Relaxed structures: Rh3Hf on amorphous HfO2

The learned potential PET-MAD made the oxide and the electrode by melting and quenching. DFT then relaxed the atoms toward forces of 0.1 eV/Å.

A periodic stack of oxide and electrode (Hf61O84Rh57), relaxed in r2SCAN:
202
Lattice="10.5 0 0 0 10.5 0 0 0 25.4697" pbc="T T T"
Hf 6.303 4.356 0.025
Hf 4.843 0.145 0.118
Hf 2.487 5.085 0.22
Hf 1.445 1.693 0.285
Hf 8.044 1.417 0.678
O 9.968 2.317 0.719
O 6.002 2.352 0.742
O 7.984 5.582 0.716
Hf 0.184 8.843 0.857
O 0.353 5.019 1.183
O 1.451 10.386 1.302
O 6.574 0.143 1.621
O 9.139 10.138 1.59
O 1.715 7.872 1.736
O 4.233 9.558 1.806
O 7.17 7.772 1.958
O 5.97 4.754 2.05
O 2.713 5.551 2.081
O 1.594 2.593 2.153
O 8.038 2.883 2.22
O 9.887 7.597 2.368
Hf 10.064 3.306 2.6
Hf 7.589 5.822 2.746
Hf 5.923 2.853 2.782
Hf 2.553 9.369 2.826
O 4.347 1.47 2.925
Hf 0.972 6.149 2.876
O 9.439 5.103 3.245
Hf 8.559 8.887 3.155
Hf 5.565 10.357 3.357
Hf 2.679 2.56 3.806
O 1.956 0.527 3.938
O 1.328 4.308 4.011
O 4.405 3.65 4.08
O 6.707 1.549 4.152
O 9.674 2.086 4.175
O 8.083 7.123 4.271
O 1.992 7.713 4.254
O 4.11 9.27 4.325
O 5.208 6.462 4.364
O 10.24 9.429 4.379
O 7.058 9.495 4.534
O 7.248 4.512 4.555
Hf 0.35 0.775 5.176
Hf 3.834 7.491 5.294
Hf 5.391 4.785 5.447
O 0.178 6.184 5.45
O 1.619 2.409 5.621
Hf 7.953 2.384 5.612
Hf 8.575 5.892 5.76
Hf 0.566 8.149 5.834
O 9.384 3.926 6.058
Hf 0.87 4.285 6.115
O 8.942 0.693 6.249
O 3.51 5.46 6.15
O 5.992 2.885 6.256
O 9.075 8.044 6.437
Hf 7.214 8.881 6.512
O 5.283 8.185 6.645
O 0.757 10.075 6.803
O 2.392 7.854 6.906
Rh 6.521 6.377 7.554
Hf 5.437 2.132 8.02
Hf 3.742 5.199 8.145
Hf 9.581 10.472 8.191
Rh 8.853 4.922 8.304
Rh 2.365 10.421 8.314
Hf 4.571 9.029 8.428
Rh 2.789 2.647 8.518
Rh 9.529 7.624 8.493
Rh 7.967 2.342 8.553
Rh 1.178 4.808 8.694
Hf 1.551 7.614 8.807
Rh 6.864 10.342 8.829
Rh 0.05 2.526 8.902
Rh 6.33 4.363 9.242
Rh 5.184 6.535 10
Rh 4.266 0.708 10.11
Rh 7.858 6.273 10.426
Hf 1.407 0.88 10.51
Rh 2.774 5.977 10.534
Rh 9.054 0.914 10.583
Hf 4.016 3.351 10.611
Rh 0.028 6.186 10.592
Rh 2.91 8.853 10.63
Rh 0.134 9.03 10.592
Hf 8.997 3.814 10.738
Rh 8.112 8.829 10.679
Rh 5.523 8.94 10.809
Rh 6.45 2.217 10.859
Rh 1.402 3.757 11.081
Hf 6.204 5.048 12.09
Hf 7.085 0.052 12.324
Rh 2.741 1.937 12.516
Hf 1.51 7.342 12.548
Rh 4.155 7.362 12.531
Rh 10.412 2.198 12.556
Rh 4.21 10.21 12.614
Rh 9.432 7.461 12.699
Rh 3.579 4.613 12.841
Rh 6.798 7.656 12.777
Rh 9.574 10.126 12.874
Rh 7.879 2.97 12.991
Rh 0.049 4.937 13.008
Rh 1.669 10.064 12.969
Hf 5.185 2.246 13.456
Rh 8.155 5.559 13.845
Rh 5.354 5.999 14.509
Rh 5.841 10.057 14.611
Hf 1.682 3.249 14.662
Rh 0.232 0.902 14.799
Rh 8.024 1.014 14.831
Rh 2.61 6.129 14.816
Rh 3.126 0.828 14.86
Hf 3.386 8.635 14.94
Rh 0.536 8.653 14.904
Hf 8.273 8.721 14.851
Rh 9.485 3.398 14.991
Rh 6.701 3.666 15.155
Rh 4.093 3.948 15.397
Hf 10.458 6.055 15.439
Rh 5.448 1.638 16.154
Rh 5.98 7.97 16.191
Hf 7.444 5.761 16.458
Rh 1.627 10.323 16.731
Rh 9.511 0.025 16.881
Rh 0.549 2.27 16.952
Rh 1.998 4.649 17.049
Rh 1.652 7.371 17.023
Rh 4.182 9.992 16.964
Rh 6.935 10.252 17.05
Rh 9.072 7.741 17.088
Rh 3.164 2.153 17.249
Hf 7.963 2.283 17.225
Hf 4.329 6.438 17.393
Rh 9.501 4.443 17.451
Rh 5.314 3.823 17.642
O 6.311 5.671 18.2
O 0.713 6.997 18.853
Hf 6.93 7.938 18.962
O 4.812 7.504 19.134
O 7.556 2.156 19.235
O 8.863 8.487 19.216
O 6.69 10.031 19.236
Hf 2.187 0.288 19.449
O 3.304 2.027 19.368
O 9.391 4.663 19.528
Hf 7.392 4.463 19.608
Hf 0.806 5.171 19.593
O 0.088 10.421 19.649
O 5.392 3.576 19.817
Hf 8.55 0.308 19.991
Hf 5.469 1.393 20.043
O 2.161 8.816 19.985
O 4.187 10.273 19.993
Hf 0.16 8.373 20.188
O 2.737 5.593 20.518
O 7.232 6.45 20.47
Hf 3.44 3.639 20.626
O 1.305 3.357 20.71
Hf 4.019 8.371 20.708
O 9.318 1.645 21.412
O 0.403 6.47 21.444
O 8.263 9.597 21.477
O 1.892 0.597 21.563
O 6.811 1.16 21.567
O 7.587 4.145 21.59
O 4.356 2.144 21.691
Hf 0.57 2.085 22.101
O 4.958 6.574 22.119
O 0.181 8.893 22.171
O 5.239 9.113 22.184
Hf 6.901 5.954 22.436
O 2.817 7.969 22.37
Hf 2.22 5.968 22.521
O 3.055 4.083 22.665
Hf 7.904 2.565 22.869
Hf 6.939 9.952 22.909
O 7.65 7.829 23.134
O 9.86 3.234 23.229
Hf 1.804 9.716 23.184
Hf 9.909 7.392 23.349
O 6.06 3.721 23.466
Hf 4.346 2.683 23.68
O 8.661 5.671 23.651
Hf 4.543 7.799 23.771
O 0.912 0.907 23.916
O 5.513 0.966 23.864
O 0.693 5.831 23.98
O 8.077 0.756 24.153
O 3.159 6.461 24.377
O 3.499 9.503 24.397
O 5.953 6.271 24.548
O 0.912 8.477 24.477
O 6.023 8.979 24.834
O 8.014 3.273 24.903
O 1.439 3.523 24.881
Hf 9.854 4.407 24.871
O 3.407 1.566 25.239
O 9.184 8.034 25.162
O 4.215 4.124 25.299
Hf 7.353 7.471 25.429

A periodic stack of oxide and electrode (Hf61O84Rh57), relaxed in r2SCAN:
202
Lattice="10.5 0 0 0 10.5 0 0 0 26.0158" pbc="T T T"
O 9.687 0.085 0.075
O 3.412 3.767 0.119
O 1.65 6.014 0.228
O 8.508 3.378 0.406
Hf 6.539 2.836 0.522
Hf 5.58 10.219 0.499
Hf 5.964 6.911 0.68
O 1.525 8.555 0.742
O 4.35 8.582 0.786
O 4.1 6.094 0.888
O 7.104 8.767 0.922
O 4.824 1.648 1.246
O 9.984 5.324 1.241
O 2.116 0.766 1.425
Hf 10.402 3.353 1.425
O 7.575 6.068 1.642
O 9.682 8.12 1.66
Hf 0.212 9.967 1.693
Hf 0.733 6.862 1.847
O 5.644 4.137 2.057
Hf 3.669 4.48 2.141
O 10.318 1.553 2.29
O 1.737 3.493 2.339
O 7.153 2.323 2.578
O 5.69 10.118 2.555
O 8.655 10.199 2.732
O 5.729 7.449 2.86
Hf 7.913 8.272 2.929
O 2.366 7.725 3.032
Hf 4.089 8.809 3.088
Hf 7.336 4.605 3.172
Hf 5.361 1.407 3.39
Hf 2 1.499 3.406
O 9.205 3.652 3.43
O 3.826 2.83 3.647
O 0.858 5.829 3.628
O 0.926 10.172 3.606
Hf 8.735 1.437 3.664
O 3.817 5.534 3.808
O 3.649 0.238 3.852
O 7.819 6.358 4.129
O 9.526 8.172 4.253
O 6.829 1.123 4.749
O 6.042 4.591 4.728
O 0.808 2.289 4.755
Hf 0.378 4.232 4.783
O 6.919 8.73 4.78
Hf 2.413 6.724 4.908
O 4.112 8.075 4.933
Hf 5.813 6.788 4.998
O 9.224 0.525 5.39
Hf 0.229 9.517 5.442
Hf 4.098 4.038 5.487
O 2.164 4.717 5.609
Hf 9.018 6.935 5.821
O 0.889 7.581 5.866
O 9.679 5.086 6.013
Hf 7.445 10.136 6.077
O 4.016 2.146 6.17
O 1.899 10.228 6.17
O 4.335 5.985 6.344
O 7.099 6.747 6.534
O 9.086 8.868 6.712
Hf 3.584 0.34 6.892
O 5.597 10.337 6.977
Rh 4.28 2.984 8.112
Rh 6.536 7.507 8.349
Hf 4.599 5.83 8.379
Rh 6.847 2.806 8.474
Rh 1.589 2.133 8.628
Rh 8.595 9.627 8.628
Hf 6.069 0.363 8.949
Hf 9.132 1.617 9.045
Rh 2.612 4.501 9.44
Rh 2.276 7.382 9.447
Rh 3.124 10.369 9.368
Rh 8.634 6.855 9.458
Rh 0.315 5.596 9.696
Rh 4.618 8.383 9.698
Rh 8.568 4.151 10.046
Rh 5.137 4.017 10.438
Rh 0.71 0.519 10.516
Hf 0.027 8.369 10.46
Rh 3.358 1.955 10.626
Rh 7.045 8.788 10.56
Rh 7.043 2.077 10.934
Hf 0.636 3.288 10.868
Hf 6.758 6.08 11.059
Rh 3.975 6.296 11.088
Rh 8.704 0.028 11.251
Rh 5.12 0.024 11.424
Rh 2.879 8.923 11.679
Rh 9.425 6.058 11.882
Rh 1.481 6.568 11.916
Rh 2.928 4.182 11.997
Rh 5.317 7.994 12.512
Hf 2.243 0.821 12.701
Rh 10.059 1.547 12.741
Hf 5.045 2.445 12.754
Hf 8.356 3.558 12.758
Rh 0.309 9.261 12.836
Rh 5.361 5.086 13.116
Hf 8.048 8.579 13.09
Rh 0.466 4.348 13.259
Rh 7.199 1.044 13.426
Rh 7.636 6.058 13.878
Rh 4.631 10.245 13.91
Rh 3.135 5.97 13.989
Rh 0.109 6.772 14.189
Rh 2.847 2.873 14.259
Hf 2.518 8.389 14.277
Rh 9.319 10.288 14.723
Rh 6.577 3.595 14.901
Hf 5.478 7.296 15.005
Hf 0.156 2.353 15.117
Rh 2.316 0.35 15.364
Rh 9.2 4.669 15.357
Rh 6.831 9.771 15.442
Rh 1.48 4.816 15.658
Rh 8.652 7.769 15.768
Hf 4.968 1.429 15.936
Rh 8.004 1.685 16.049
Hf 4.236 4.486 15.999
Rh 0.552 8.841 15.97
Rh 4.382 9.276 16.389
Rh 2.911 7.014 16.637
Rh 7.147 5.91 16.662
Rh 2.341 2.557 16.879
Rh 0.353 0.739 17.179
Hf 0.219 6.554 17.228
Rh 8.651 9.892 17.271
Rh 10.343 3.525 17.418
Hf 7.018 3.502 17.659
Hf 6.345 8.376 17.927
Hf 2.263 9.459 17.876
Rh 6.395 0.671 17.984
Rh 4.874 5.856 17.994
Rh 2.252 4.808 18.157
Rh 4.607 2.913 18.3
Rh 8.892 1.663 18.597
O 10.102 6.708 19.153
Rh 2.949 7.142 19.217
O 2.725 0.376 19.282
Hf 1.396 1.98 19.478
O 7.558 4.037 19.518
Hf 8.222 5.997 19.553
O 7.451 7.854 19.577
O 5.601 9.74 19.657
O 1.818 3.892 20.122
Hf 4.394 0.757 20.342
O 10.113 1.81 20.325
Hf 1.008 5.828 20.546
O 4.683 2.869 20.664
O 9.562 5.228 21.028
O 8.99 9.707 21.035
Hf 6.978 9.078 21.104
Hf 6.371 3.918 21.151
O 6.955 5.823 21.248
O 3.078 5.88 21.183
O 2.456 1.721 21.437
O 3.138 9.339 21.389
Hf 8.909 1.124 21.748
O 6.872 0.505 21.785
Hf 3.068 3.746 21.817
O 1.028 7.44 21.843
O 7.832 2.942 22.04
O 5.434 7.919 22.059
Hf 3.415 7.569 22.261
O 4.563 0.782 22.475
O 1.139 4.566 22.547
Hf 10.095 8.658 22.455
O 5.019 4.651 22.625
O 8.082 7.981 22.557
Hf 9.435 4.266 22.742
O 0.497 10.48 22.683
Hf 2.718 0.089 22.926
O 10.03 2.41 23.128
Hf 6.716 6.702 23.215
O 8.54 0.337 23.741
O 7.813 5.04 23.685
Hf 6.154 0.88 23.765
O 3.024 3.269 23.808
O 2.885 8.671 23.921
O 2.955 5.991 24.081
O 9.957 8.498 24.384
Hf 10.44 1.045 24.488
O 10.115 5.072 24.538
O 6.352 9.493 24.497
O 5.741 2.766 24.592
Hf 1.565 4.606 24.627
Hf 4.668 4.625 24.612
O 5.2 6.755 24.641
O 1.865 0.675 24.678
O 4.344 0.506 25.016
O 7.689 7.159 25.152
Hf 8.291 9.23 25.21
O 0.822 2.793 25.684
Hf 2.94 7.539 25.66
O 6.362 4.863 25.814
Hf 8.481 5.374 25.754
O 7.049 0.96 25.881
Hf 3.017 1.748 25.954

A periodic stack of oxide and electrode (Hf61O84Rh57), relaxed in r2SCAN:
202
Lattice="10.5 0 0 0 10.5 0 0 0 26.3094" pbc="T T T"
O 5.649 3.74 0.051
Hf 1.181 3.937 0.053
O 3.207 4.526 0.086
Hf 1.34 0.416 0.249
O 0.74 9.024 0.256
O 9.537 0.554 0.458
Hf 7.931 3.823 0.65
Hf 4.895 5.689 0.587
O 3.146 7.444 0.597
O 7.497 9.147 0.628
O 9.42 7.336 0.734
O 7.12 5.615 0.764
O 5.693 1.3 1.25
Hf 1.075 7.262 1.214
Hf 4.035 2.844 1.257
O 9.916 3.433 1.463
O 5.536 7.307 1.722
Hf 7.604 7.404 1.698
O 2.709 10.051 1.699
O 2.061 3.292 1.938
Hf 4.367 8.956 1.887
O 0.871 0.91 2.247
Hf 9.489 1.566 2.262
O 4.666 4.638 2.306
O 7.669 2.877 2.459
O 0.947 5.844 2.706
O 0.52 8.36 2.98
O 8.095 0.399 3.134
Hf 6.278 1.435 3.225
O 4.4 2.327 3.255
O 5.283 10.036 3.309
O 8.05 5.788 3.482
O 7.585 8.258 3.463
Hf 1.617 9.977 3.504
O 3.275 8.267 3.567
Hf 1.203 3.952 3.677
O 9.884 2.596 4.023
Hf 4.679 4.137 4.283
Hf 10.464 6.896 4.367
Hf 8.427 4.029 4.488
O 2.817 4.899 4.517
O 10.39 10.497 4.555
O 6.513 3.187 4.705
O 10.277 4.938 4.812
O 5.256 6.049 4.81
Hf 8.285 9.728 4.852
O 2.921 0.168 4.955
Hf 3.289 6.947 5.035
Hf 7.15 6.854 5.067
O 6.533 0.667 5.175
O 1.532 2.626 5.279
Hf 4.836 9.758 5.345
O 9.061 7.834 5.441
O 1.423 7.24 5.525
O 6.612 8.701 5.754
Hf 10.194 1.558 5.906
O 4.365 3.066 6.063
O 7.837 5.275 6.122
O 8.648 2.89 6.3
O 4.05 8.207 6.276
Hf 2.872 1.642 6.405
O 8.79 0.22 6.51
Hf 6.148 2.115 6.63
O 4.683 0.631 6.827
O 1.121 0.86 7.184
Hf 8.545 4.173 7.989
Rh 8.906 6.741 7.952
Rh 6.412 8.561 7.962
Rh 8.292 0.316 8.522
Rh 6.233 5.462 8.478
Rh 4.164 1.385 8.76
Rh 0.508 4.212 8.825
Hf 0.784 0.316 9.107
Rh 6.748 2.621 9.163
Rh 4.375 8.285 9.507
Rh 9.6 8.774 9.49
Rh 1.711 7.98 9.604
Rh 9.597 2.162 9.847
Hf 4.472 3.821 9.798
Hf 7.298 7.332 9.947
Hf 6.008 10.389 9.873
Rh 2.076 2.492 10.134
Hf 10.276 6.19 10.243
Rh 2.892 10.221 10.492
Rh 2.361 5.243 10.608
Rh 7.734 4.795 10.765
Rh 4.989 6.173 10.806
Rh 8.264 10.18 11.081
Rh 4.594 1.575 11.355
Rh 0.158 3.886 11.522
Hf 7.752 2.235 11.829
Rh 3.143 7.889 11.838
Hf 0.603 9.01 11.812
Rh 5.829 8.591 11.879
Rh 0.879 1.085 12.118
Rh 8.801 7.711 12.154
Rh 5.603 3.879 12.283
Hf 2.636 3.064 12.682
Rh 1.01 6.544 12.704
Rh 3.581 5.554 12.947
Rh 6.429 0.317 13.133
Hf 6.539 6.273 13.069
Hf 3.423 10.32 13.09
Rh 8.928 5.01 13.199
Rh 9.233 10.33 13.423
Rh 9.668 2.498 13.572
Rh 4.772 2.049 14.001
Rh 0.931 4.452 14.167
Rh 4.563 8.148 14.201
Rh 7.158 3.192 14.424
Rh 7.407 8.51 14.398
Rh 1.632 8.822 14.387
Hf 9.776 7.033 14.736
Rh 5.064 4.675 14.842
Hf 0.701 1.038 15.013
Hf 2.681 6.431 15.223
Rh 2.912 3.276 15.449
Hf 7.774 0.87 15.473
Rh 7.467 5.679 15.485
Rh 3.163 0.656 15.644
Rh 9.818 9.446 15.836
Hf 9.512 3.819 15.988
Rh 5.622 9.806 15.969
Rh 5.143 6.853 16.413
Rh 5.26 2.208 16.541
Rh 3.265 8.701 16.626
Rh 1.374 4.884 16.941
Rh 0.967 7.533 16.908
Hf 7.526 8.157 17.019
Rh 1.463 2.305 17.256
Rh 9.553 1.386 17.413
Rh 7.458 3.152 17.404
Rh 9.411 6.006 17.367
Hf 4.362 4.534 17.475
Rh 1.125 10.133 17.5
Rh 6.949 0.474 18.017
Rh 6.814 5.557 18.045
Hf 3.982 0.445 18.169
Rh 5.291 8.643 18.444
Rh 9.198 9.579 18.406
Rh 10.082 3.607 18.651
O 2.178 10.437 19.375
O 3.819 4.852 19.452
O 1.522 6.919 19.555
Hf 1.816 4.964 19.686
O 4.183 1.639 19.853
O 9.441 8.19 19.918
Hf 1.007 8.746 20.111
Hf 5.545 5.645 20.313
O 5.016 7.694 20.381
O 8.021 1.348 20.637
O 1.531 2.962 20.55
O 6.35 3.692 20.667
O 9.784 4.568 20.772
Hf 2.502 1.221 20.936
Hf 6.058 1.64 20.931
Hf 8.429 9.875 20.957
Hf 9.326 6.702 21.301
O 6.32 10.096 21.272
O 7.359 5.865 21.454
Hf 4.607 9.167 21.642
O 2.501 9.411 21.64
O 10.407 10.043 21.625
O 2.12 5.106 21.807
O 0.524 7.588 21.864
Hf 7.983 3.899 21.975
O 4.167 0.828 22.212
O 8.034 8.095 22.188
O 4.838 5.826 22.318
Hf 0.713 3.658 22.41
O 6.791 2.312 22.738
O 1.779 1.849 22.818
O 9.471 2.697 22.99
O 9.585 5.439 23.012
Hf 1.005 9.037 23.23
Hf 6.592 6.811 23.264
O 5.19 8.448 23.392
Hf 3.193 5.396 23.482
O 7.035 4.717 23.696
O 4.084 3.415 23.806
O 2.477 7.314 23.828
Hf 3.335 1.432 24.084
O 1.517 4.287 24.181
Hf 5.967 3.131 24.38
O 10.273 7.909 24.382
O 2.657 9.957 24.528
O 0.06 10.439 24.491
O 5.278 1.172 24.667
Hf 9.354 1.604 24.697
O 8.024 10.426 24.658
O 7.804 7.164 24.817
Hf 9.506 6.077 24.893
O 4.844 6.385 24.923
Hf 3.808 8.229 25.008
O 9.291 4.164 25.506
O 0.618 2.147 25.592
O 7.57 2.221 25.665
Hf 9.26 9.113 25.726
Hf 6.475 0.24 25.993
O 0.735 5.88 26.127
O 3.028 1.688 26.159
O 4.923 9.425 26.253

A periodic stack of oxide and electrode (Hf61O84Rh57), relaxed in r2SCAN:
202
Lattice="10.5 0 0 0 10.5 0 0 0 25.8555" pbc="T T T"
Hf 8.585 5.166 0.04
Hf 3.432 4.705 0.051
Hf 8.489 10.044 0.09
Hf 5.791 7.246 0.443
O 10.005 8.631 0.421
O 2.225 0.626 0.663
O 4.97 3.454 0.999
O 7.008 8.97 1.05
O 4.735 0.706 1.126
O 1.91 5.817 1.122
O 7.31 1.212 1.196
O 7.2 5.942 1.399
O 1.796 8.328 1.384
O 4.322 8.442 1.362
O 2.412 3.204 1.534
O 9.784 5.424 1.644
O 10.439 2.69 1.665
O 4.493 5.895 1.706
O 9.458 0.06 1.94
Hf 3.011 1.324 2.439
Hf 0.909 4.419 2.434
Hf 0.151 8.988 2.467
Hf 6.148 10.248 2.505
Hf 8.785 1.914 2.627
Hf 5.707 4.37 2.649
Hf 3.02 7.159 2.565
O 7.618 3.686 2.741
O 1.587 10.488 3.042
Hf 8.405 5.763 3.296
O 9.197 7.662 3.274
O 4.439 0.394 3.594
O 2.508 5.245 3.673
O 7.448 0.771 3.756
O 6.284 5.856 3.841
O 1.236 7.527 3.771
O 6.087 8.88 3.85
O 9.994 4.56 4.028
O 2.164 2.285 4.101
O 4.912 3.32 4.191
O 3.712 7.697 4.423
O 9.716 1.818 4.471
O 10.089 9.785 4.746
Hf 1.228 0.536 4.976
Hf 3.091 3.743 5.228
Hf 4.659 9.46 5.177
O 8.206 6.314 5.308
Hf 2.162 6.613 5.449
Hf 9.493 7.867 5.354
Hf 8.296 0.455 5.592
O 2.731 10.054 5.654
Hf 6.026 6.205 5.811
O 6.193 0.432 5.947
Hf 10.129 3.471 5.931
O 1.383 4.594 5.89
O 3.934 5.543 6.009
Hf 5.859 2.483 6.075
O 8.065 2.422 6.297
O 6.39 4.38 6.346
O 8.2 9.025 6.308
O 0.556 7.33 6.393
O 0.791 1.87 6.49
O 5.649 8.107 6.485
O 3.869 2.533 6.631
Rh 4.249 8.993 7.947
Hf 7.046 8.545 8.022
Rh 6.094 0.581 8.203
Rh 3.169 5.588 8.205
Rh 5.909 4.231 8.408
Rh 0.397 6.596 8.395
Hf 0.542 1.561 8.513
Hf 7.983 2.653 8.467
Rh 10.103 4.146 8.517
Rh 8.005 6.269 8.621
Hf 3.909 2.023 8.709
Rh 8.829 0.091 8.838
Rh 5.142 6.901 9.435
Rh 2.546 7.791 9.391
Rh 2.423 10.332 9.367
Rh 1.931 3.075 10.042
Hf 10.121 8.427 9.96
Rh 6.009 2.249 10.366
Rh 4.246 4.536 10.41
Rh 1.682 5.573 10.408
Hf 4.986 9.634 10.412
Rh 9.44 2.806 10.717
Rh 9.575 5.784 10.704
Rh 7.365 8.14 10.727
Hf 7.007 4.914 10.829
Rh 0.301 0.436 10.942
Hf 7.898 0.465 11.228
Rh 3.042 0.698 11.655
Hf 3.71 6.869 11.782
Rh 1.632 8.616 11.788
Hf 4.37 2.931 12.429
Rh 9.311 9.078 12.449
Rh 1.295 2.462 12.464
Rh 5.631 0.612 12.582
Rh 7.243 2.962 12.77
Hf 0.35 6.619 12.819
Rh 2.494 4.778 12.915
Rh 8.038 6.488 12.915
Rh 9.729 4.207 13.024
Rh 9.469 1.531 13.084
Rh 5.565 5.272 13.085
Hf 6.399 8.443 13.432
Rh 3.86 9.212 13.351
Hf 1.092 10.365 13.642
Rh 7.63 0.071 14.218
Rh 3.199 1.36 14.246
Rh 3.851 6.511 14.567
Rh 1.726 7.962 14.629
Hf 0.863 2.852 14.956
Rh 9.452 8.414 14.954
Hf 6.218 3.668 15.146
Rh 8.643 2.908 15.221
Rh 3.558 3.778 15.161
Rh 1.42 5.387 15.26
Hf 8.899 5.609 15.275
Rh 5.276 0.41 15.352
Rh 6.336 6.563 15.443
Rh 9.811 0.546 15.54
Hf 3.921 8.811 16.16
Rh 6.957 8.945 16.231
Rh 1.044 9.531 16.523
Rh 7.405 1.132 16.63
Rh 0.18 7.022 16.855
Rh 3.058 0.784 17.05
Rh 10.175 4.351 17.111
Rh 4.977 5.02 17.134
Rh 2.815 6.563 17.134
Rh 5.106 2.422 17.167
Rh 0.6 1.736 17.319
Rh 7.466 3.753 17.488
Hf 2.495 3.712 17.566
Rh 8.052 6.573 17.625
Rh 5.462 7.43 17.826
Hf 9.019 9.208 17.77
Rh 5.409 10.394 17.916
Rh 1.093 5.508 18.819
O 9.777 0.314 18.964
Hf 1.248 10.124 18.988
O 1.552 1.744 19.374
O 3.446 3.678 19.533
O 0.001 8.552 19.467
O 7.767 9.23 19.512
Hf 3.633 1.738 19.822
O 7.097 3.839 19.928
O 8.879 6.2 19.917
O 5.123 7.212 19.966
O 5.321 0.482 20.054
Hf 3.807 5.599 20.083
O 0.018 4.016 20.17
Hf 7.285 7.425 20.306
O 2.582 9.418 20.431
O 2.097 6.358 20.631
Hf 4.589 9.141 20.552
O 8.811 1.99 20.715
Hf 8.925 10.368 20.791
Hf 6.649 2.155 20.941
Hf 0.238 7.179 20.868
Hf 8.722 4.398 20.979
Hf 0.608 2.34 21.131
O 2.551 1.292 21.549
O 0.232 0.261 21.635
O 4.764 2.426 21.616
O 8.868 8.27 21.6
O 6.211 8.59 21.776
O 4.625 5.306 21.92
O 7.311 0.489 22.007
O 7.369 6.043 22.077
O 1.886 3.609 22.298
O 10.002 5.784 22.315
O 0.862 8.202 22.497
O 4.083 9.706 22.473
O 9.873 3.171 22.647
O 7.222 3.393 22.61
Hf 1.956 9.873 22.559
Hf 3.31 2.332 23.179
Hf 5.88 5.003 23.337
Hf 8.598 7.216 23.324
Hf 6.088 9.867 23.352
Hf 0.725 4.684 23.577
O 1.834 1.017 23.924
Hf 8.571 2.425 24.022
O 4.816 3.408 24.25
O 7.964 8.953 24.179
O 4.576 0.801 24.427
O 7.177 0.897 24.533
O 2.043 5.903 24.485
O 7.292 6.237 24.636
O 2.242 8.89 24.624
O 2.215 3.363 24.819
O 9.899 6.413 24.789
O 5.275 8.713 24.857
O 10.022 3.769 25.034
O 4.822 5.905 25.002
O 9.746 1.083 25.091
O 7.457 3.497 25.338
Hf 1.123 7.451 25.516
Hf 1 1.976 25.726
Hf 5.801 1.998 25.677
Hf 3.699 9.794 25.684
